Relaxed crystal structures

Mg2Ni3O5 (R-3m), relaxed in r2SCAN:
{"group": "R-3m", "cell": {"a": 2.965, "c": 35.96}, "sites": [["Ni", "3a", 0, 0, 0], ["Ni", "6c", 0, 0, 0.3997], ["Mg", "6c", 0, 0, 0.2005], ["O", "3b", 0, 0, 0.5], ["O", "6c", 0, 0, 0.0999], ["O", "6c", 0, 0, 0.3002]]}

CoNi4B5 (Cmcm), relaxed in r2SCAN:
{"group": "Cmcm", "cell": {"a": 14.55, "b": 7.264, "c": 2.965}, "sites": [["Co", "4c", 0, 0.145, 0.25], ["Ni", "8g", 0.1995, 0.1452, 0.25], ["Ni", "8g", 0.3998, 0.1469, 0.25], ["B", "4c", 0, 0.4277, 0.25], ["B", "8g", 0.2, 0.4316, 0.25], ["B", "8g", 0.4031, 0.4313, 0.25]]}

Ni4B3N3 (P3m1), relaxed in r2SCAN:
{"group": "P3m1", "cell": {"a": 2.519, "c": 28.679}, "sites": [["B", "1a", 0, 0, 0], ["N", "1b", "1/3", "2/3", 0.018], ["B", "1b", "1/3", "2/3", 0.0739], ["N", "1c", "2/3", "1/3", 0.0914], ["B", "1c", "2/3", "1/3", 0.147], ["N", "1a", 0, 0, 0.1645], ["B", "1a", 0, 0, 0.2201], ["N", "1b", "1/3", "2/3", 0.2376], ["B", "1b", "1/3", "2/3", 0.2932], ["N", "1c", "2/3", "1/3", 0.3106], ["B", "1c", "2/3", "1/3", 0.367], ["N", "1a", 0, 0, 0.3831], ["Ni", "1a", 0, 0, 0.4509], ["Ni", "1c", "2/3", "1/3", 0.5193], ["Ni", "1b", "1/3", "2/3", 0.5885], ["Ni", "1a", 0, 0, 0.6576], ["Ni", "1c", "2/3", "1/3", 0.7267], ["Ni", "1b", "1/3", "2/3", 0.7958], ["Ni", "1a", 0, 0, 0.8643], ["Ni", "1c", "2/3", "1/3", 0.9344]]}

Co5Ni3B7 (Imm2), relaxed in r2SCAN:
{"group": "Imm2", "cell": {"a": 2.809, "b": 11.891, "c": 7.205}, "sites": [["Ni", "2b", 0, 0.5, 0.138], ["Ni", "4d", 0, 0.3757, 0.8566], ["Co", "2a", 0, 0, 0.1326], ["Co", "4d", 0, 0.2499, 0.1333], ["Co", "4d", 0, 0.127, 0.854], ["B", "2b", 0, 0.5, 0.4205], ["B", "4d", 0, 0.2478, 0.421], ["B", "4d", 0, 0.1215, 0.5675], ["B", "4d", 0, 0.3745, 0.5653]]}

Co5Ni3B7 (Pmm2), relaxed in r2SCAN:
{"group": "Pmm2", "cell": {"a": 2.798, "b": 5.975, "c": 7.197}, "sites": [["Co", "1a", 0, 0, 0.134], ["Co", "1b", 0, 0.5, 0.1342], ["Co", "2g", 0, 0.2519, 0.8541], ["Co", "1d", 0.5, 0.5, 0.6327], ["Ni", "1c", 0.5, 0, 0.6361], ["Ni", "2h", 0.5, 0.2517, 0.3567], ["B", "1b", 0, 0.5, 0.422], ["B", "2g", 0, 0.2448, 0.5668], ["B", "1c", 0.5, 0, 0.9208], ["B", "1d", 0.5, 0.5, 0.9208], ["B", "2h", 0.5, 0.2495, 0.0668]]}
